Relaxed structures: F-43m AlP(111)B on R-3m YOF(0001)

4 cells of AlP(111)B on 4 of YOF(0001), with [1-10] along [1-210]; the film is strained by −2.0% and −2.0% in the plane and +1.1% along its normal. The learned potential PET-MAD placed the film on the substrate, for up to three pairs of terminations. DFT then relaxed up to 6 Å on each side of the interface, with the rest of the substrate held and the rest of the film rigid, and the same atoms of each slab alone.

The interface (28 Al, 24 F, 24 O, 28 P and 24 Y atoms), relaxed in r2SCAN+rVV10:
128
Lattice="7.5721 0 0 -3.786 6.5576 0 0 0 53.76" pbc="T T F"
F 1.896 1.097 7.134
F 5.682 1.097 7.134
F 0.003 4.375 7.134
F 3.789 4.375 7.134
Y 0 2.186 8.197
Y 3.786 2.186 8.197
Y -1.893 5.464 8.197
Y 1.893 5.464 8.197
O 0.001 0 8.768
O 3.788 0 8.768
O -1.891 3.279 8.768
O 1.895 3.279 8.768
O 0 2.186 10.453
O 3.787 2.186 10.453
O -1.893 5.465 10.453
O 1.894 5.465 10.453
Y -0.001 0.001 11.015
Y 3.785 0.001 11.015
Y -1.894 3.279 11.015
Y 1.892 3.279 11.015
F 1.893 1.093 12.075
F 5.679 1.093 12.075
F 0 4.372 12.075
F 3.786 4.372 12.075
F 0 0 13.431
F 3.786 0 13.431
F -1.893 3.279 13.431
F 1.893 3.279 13.431
Y 1.893 1.093 14.477
Y 5.679 1.093 14.477
Y 0 4.372 14.477
Y 3.786 4.372 14.477
O 0 2.186 15.033
O 3.786 2.186 15.033
O -1.893 5.465 15.033
O 1.893 5.465 15.033
O 1.893 1.093 16.75
O 5.679 1.093 16.75
O 0 4.372 16.75
O 3.786 4.372 16.75
Y 0 2.186 17.306
Y 3.786 2.186 17.306
Y -1.893 5.465 17.306
Y 1.893 5.465 17.306
F 0 0 18.352
F 3.786 0 18.352
F -1.893 3.279 18.352
F 1.893 3.279 18.352
F -0.018 2.175 19.715
F 3.804 2.175 19.715
F -1.893 5.464 19.728
F 1.893 5.485 19.715
Y 1.893 3.278 20.703
Y 3.79 0.002 20.782
Y 7.568 0.002 20.782
Y 5.679 3.274 20.782
O 1.893 1.104 21.302
O 0.01 4.365 21.302
O 3.776 4.365 21.302
O 5.679 1.092 21.388
O 1.893 3.278 22.939
O -1.893 3.324 23.044
O -3.746 6.534 23.044
O -0.04 6.534 23.044
Y 1.893 1.159 23.544
Y 0.058 4.337 23.543
Y 3.728 4.337 23.543
Y 5.679 1.092 23.676
F 0.04 2.208 24.539
F 3.746 2.208 24.539
F 1.893 5.418 24.538
F -1.893 5.463 24.717
Al -1.892 5.462 26.453
P 5.68 1.09 27.123
P 1.894 1.038 27.279
P -0.044 4.395 27.278
P 3.832 4.395 27.278
Al 1.894 3.276 28.003
Al 3.902 0.063 28.204
Al 7.458 0.063 28.204
Al 5.68 3.143 28.203
P 1.894 3.275 30.405
P 3.794 0 30.549
P 7.567 0 30.55
P 5.681 3.268 30.549
Al 0.015 2.19 31.341
Al 3.774 2.19 31.341
Al 1.894 5.445 31.341
Al -1.892 5.461 31.341
P 0.002 2.182 33.708
P 3.788 2.182 33.708
P -1.891 5.46 33.708
P 1.895 5.46 33.708
Al 1.895 1.089 34.531
Al 5.681 1.089 34.531
Al 0.002 4.367 34.531
Al 3.788 4.367 34.531
P 1.895 1.089 36.895
P 5.681 1.089 36.895
P 0.002 4.367 36.895
P 3.788 4.367 36.895
Al 1.895 3.275 37.718
Al 5.681 3.275 37.718
Al 0.002 6.553 37.718
Al 3.788 6.553 37.718
P 1.895 3.274 40.083
P 5.681 3.274 40.083
P 0.002 6.553 40.083
P 3.788 6.553 40.083
Al 0.002 2.182 40.906
Al 3.788 2.182 40.906
Al -1.891 5.46 40.906
Al 1.895 5.46 40.906
P 0.02 2.19 43.258
P 3.78 2.19 43.259
P 1.899 5.447 43.259
P -1.887 5.461 43.273
Al 5.687 1.09 44.026
Al 1.9 1.097 44.139
Al 0.013 4.365 44.139
Al 3.785 4.365 44.14
P 5.683 1.092 46.451
P 1.897 1.344 46.51
P 0.227 4.24 46.511
P 3.57 4.243 46.511
Al -1.887 3.441 46.585
Al -3.641 6.475 46.586
Al -0.137 6.472 46.582

The strained slab of F-43m AlP(111)B alone (28 Al and 28 P atoms), relaxed in r2SCAN+rVV10:
56
Lattice="7.5721 0 0 -3.786 6.5576 0 0 0 33.6" pbc="T T F"
Al -1.89 5.455 6.708
P 5.682 1.082 7.441
P 1.896 0.999 7.615
P -0.07 4.403 7.614
P 3.862 4.404 7.614
Al 1.897 3.269 8.214
Al 3.922 0.065 8.532
Al 7.443 0.066 8.531
Al 5.682 3.115 8.531
P 1.899 3.265 10.655
P 5.685 3.26 10.869
P 0.01 6.546 10.87
P 3.788 6.546 10.869
Al 0.031 2.186 11.638
Al 3.768 2.186 11.638
Al 1.899 5.423 11.638
Al -1.887 5.451 11.651
P 0.011 2.167 14.006
P 3.797 2.167 14.006
P -1.882 5.446 14.006
P 1.904 5.446 14.006
Al 1.903 1.074 14.829
Al 5.689 1.074 14.829
Al 0.01 4.353 14.829
Al 3.796 4.353 14.829
P 1.904 1.074 17.193
P 5.69 1.074 17.193
P 0.011 4.353 17.193
P 3.797 4.353 17.193
Al -1.883 3.26 18.017
Al 1.903 3.26 18.017
Al -3.776 6.539 18.017
Al 0.01 6.539 18.017
P -1.882 3.26 20.381
P 1.904 3.26 20.381
P -3.775 6.539 20.381
P 0.011 6.539 20.381
Al 0.01 2.167 21.204
Al 3.796 2.167 21.204
Al -1.883 5.446 21.204
Al 1.903 5.446 21.204
P 0.028 2.175 23.556
P 3.789 2.175 23.557
P -1.878 5.447 23.571
P 1.908 5.433 23.557
Al 5.696 1.076 24.324
Al 1.909 1.083 24.438
Al 0.021 4.35 24.437
Al 3.794 4.351 24.438
P 5.692 1.078 26.749
P 1.906 1.33 26.808
P 0.236 4.226 26.809
P 3.579 4.229 26.81
Al -1.879 3.427 26.883
Al -3.632 6.46 26.884
Al -0.128 6.458 26.88

The interface (28 Al, 24 F, 24 O, 28 P and 24 Y atoms), relaxed in r2SCAN+rVV10:
128
Lattice="7.5721 0 0 -3.786 6.5576 0 0 0 56" pbc="T T F"
F 1.896 1.097 7.164
F 5.682 1.097 7.164
F 0.003 4.375 7.164
F 3.789 4.375 7.164
Y 0 2.186 8.227
Y 3.786 2.186 8.227
Y -1.893 5.464 8.227
Y 1.893 5.464 8.227
O 0.001 0 8.798
O 3.788 0 8.798
O -1.891 3.279 8.798
O 1.895 3.279 8.798
O 0 2.186 10.483
O 3.787 2.186 10.483
O -1.893 5.465 10.483
O 1.894 5.465 10.483
Y -0.001 0.001 11.045
Y 3.785 0.001 11.045
Y -1.894 3.279 11.045
Y 1.892 3.279 11.045
F 1.893 1.093 12.105
F 5.679 1.093 12.105
F 0 4.372 12.105
F 3.786 4.372 12.105
F 0 0 13.461
F 3.786 0 13.461
F -1.893 3.279 13.461
F 1.893 3.279 13.461
Y 1.893 1.093 14.507
Y 5.679 1.093 14.507
Y 0 4.372 14.507
Y 3.786 4.372 14.507
O 0 2.186 15.063
O 3.786 2.186 15.063
O -1.893 5.465 15.063
O 1.893 5.465 15.063
O 1.893 1.093 16.78
O 5.679 1.093 16.78
O 0 4.372 16.78
O 3.786 4.372 16.78
Y 0 2.186 17.336
Y 3.786 2.186 17.336
Y -1.893 5.465 17.336
Y 1.893 5.465 17.336
F 0 0 18.382
F 3.786 0 18.382
F -1.893 3.279 18.382
F 1.893 3.279 18.382
F 0 2.185 19.742
F 3.786 2.186 19.747
F -1.894 5.465 19.742
F 1.894 5.466 19.742
Y 0 0 20.804
Y 3.786 0.005 20.787
Y 1.897 3.277 20.787
Y 5.675 3.277 20.787
O 0 4.372 21.336
O 1.886 1.089 21.355
O 5.686 1.089 21.355
O 3.786 4.38 21.355
O 3.786 0.01 23.027
O 1.901 3.274 23.027
O 5.671 3.274 23.027
O 0 0 23.089
Y 1.903 1.099 23.619
Y 5.669 1.099 23.619
Y 0 4.372 23.566
Y 3.786 4.361 23.619
F 3.786 2.186 24.624
F 0 2.266 24.669
F -1.824 5.426 24.669
F 1.824 5.425 24.67
P 1.831 1.062 26.979
P 5.743 1.06 26.978
P 3.788 4.449 26.978
Al 0.001 0.004 27.995
Al 3.787 0.452 27.974
Al 2.282 3.06 27.975
Al 5.293 3.059 27.974
P 0.002 0.004 30.345
P -1.86 3.301 30.285
P 1.865 3.301 30.286
P 0.002 6.527 30.285
Al 0.002 2.175 31.136
Al 3.789 2.19 31.11
Al -1.904 5.476 31.137
Al 1.908 5.477 31.136
P 0.003 2.19 33.496
P 3.789 2.19 33.496
P -1.89 5.469 33.496
P 1.896 5.469 33.496
Al 1.896 1.097 34.319
Al 5.682 1.097 34.319
Al 0.003 4.376 34.319
Al 3.789 4.376 34.319
P 1.896 1.097 36.683
P 5.682 1.097 36.683
P 0.003 4.376 36.683
P 3.789 4.376 36.683
Al 0.003 0.004 37.507
Al 3.789 0.004 37.507
Al -1.89 3.283 37.507
Al 1.896 3.283 37.507
P 0.003 0.004 39.871
P 3.789 0.004 39.871
P -1.89 3.283 39.871
P 1.896 3.283 39.871
Al 0.003 2.19 40.694
Al 3.789 2.19 40.694
Al -1.89 5.469 40.694
Al 1.896 5.469 40.694
P 0.003 2.19 43.058
P 3.789 2.19 43.058
P -1.89 5.469 43.058
P 1.896 5.469 43.058
Al 5.683 1.098 43.534
Al 1.897 1.071 43.98
Al -0.02 4.389 43.979
Al 3.813 4.389 43.98
P 5.685 1.095 45.719
P 1.897 1.006 46.475
P -0.079 4.421 46.474
P 3.871 4.419 46.475
Al 1.895 3.285 46.631
Al 4.134 0.201 47.175
Al 7.234 0.199 47.175
Al 5.684 2.88 47.181
P 5.685 1.091 48.877

The strained slab of F-43m AlP(111)B alone (28 Al and 28 P atoms), relaxed in r2SCAN+rVV10:
56
Lattice="7.5721 0 0 -3.786 6.5576 0 0 0 35.84" pbc="T T F"
P 1.843 1.064 6.959
P 5.741 1.063 6.96
P 3.792 4.44 6.96
Al 0.006 0.003 7.986
Al 3.792 0.465 7.984
Al 2.3 3.05 7.984
Al 5.285 3.05 7.984
P 0.008 0.001 10.342
P -1.854 3.298 10.293
P 1.871 3.298 10.294
P 0.008 6.523 10.293
Al 0.009 2.169 11.14
Al 3.795 2.186 11.118
Al -1.9 5.475 11.141
Al 1.917 5.475 11.14
P 0.012 2.182 13.502
P 3.798 2.182 13.502
P -1.881 5.461 13.502
P 1.905 5.461 13.502
Al 1.905 1.09 14.326
Al 5.691 1.09 14.326
Al 0.012 4.368 14.326
Al 3.798 4.368 14.326
P 1.905 1.09 16.69
P 5.691 1.09 16.69
P 0.012 4.368 16.69
P 3.798 4.368 16.69
Al -1.881 3.275 17.513
Al 1.905 3.275 17.513
Al -3.774 6.554 17.513
Al 0.012 6.554 17.513
P -1.881 3.275 19.878
P 1.905 3.275 19.878
P -3.774 6.554 19.878
P 0.012 6.554 19.878
Al 0.012 2.183 20.701
Al 3.798 2.183 20.701
Al -1.881 5.461 20.701
Al 1.905 5.461 20.701
P 0.012 2.182 23.066
P 3.798 2.182 23.066
P -1.881 5.461 23.066
P 1.905 5.461 23.066
Al 5.693 1.09 23.541
Al 1.906 1.063 23.987
Al -0.01 4.382 23.987
Al 3.822 4.382 23.987
P 5.694 1.088 25.726
P 1.906 0.998 26.482
P -0.07 4.414 26.481
P 3.88 4.412 26.482
Al 1.904 3.277 26.637
Al 4.143 0.193 27.182
Al 7.243 0.192 27.183
Al 5.693 2.872 27.188
P 5.694 1.083 28.883
